Relaxed surfaces of Nb4GaGeC2 (P-6m2)

Miller indices refer to the conventional cell with roughly a = 3.2 Å, c = 13.2 Å. A slab's termination, or an adsorbate's site, needn't be the most stable one. Unless it was free, the lattice is the bulk crystal's, which may come from another functional.

A (0001) slab with Ge beyond the crystal's formula (C2GaGe2Nb4), relaxed in r2SCAN:
9
Lattice="3.2021 0 0 -1.601 2.7731 0 0 0 27.7587" pbc="T T F"
Ge 0 1.849 7.111
Nb 0 0 9.362
C 1.601 0.924 10.544
Nb 0 1.849 11.748
Ga 0 0 13.879
Nb 0 1.849 16.011
C 1.601 0.924 17.214
Nb 0 0 18.397
Ge 0 1.849 20.648

A (0001) slab with Ga beyond the crystal's formula (C2Ga2GeNb4), relaxed in r2SCAN:
9
Lattice="3.2021 0 0 -1.601 2.7731 0 0 0 27.7587" pbc="T T F"
Ga 0 0 7.38
Nb 0 1.849 9.501
C 1.601 0.924 10.681
Nb 0 0 11.881
Ge 0 1.849 13.879
Nb 0 0 15.877
C 1.601 0.924 17.078
Nb 0 1.849 18.257
Ga 0 0 20.378
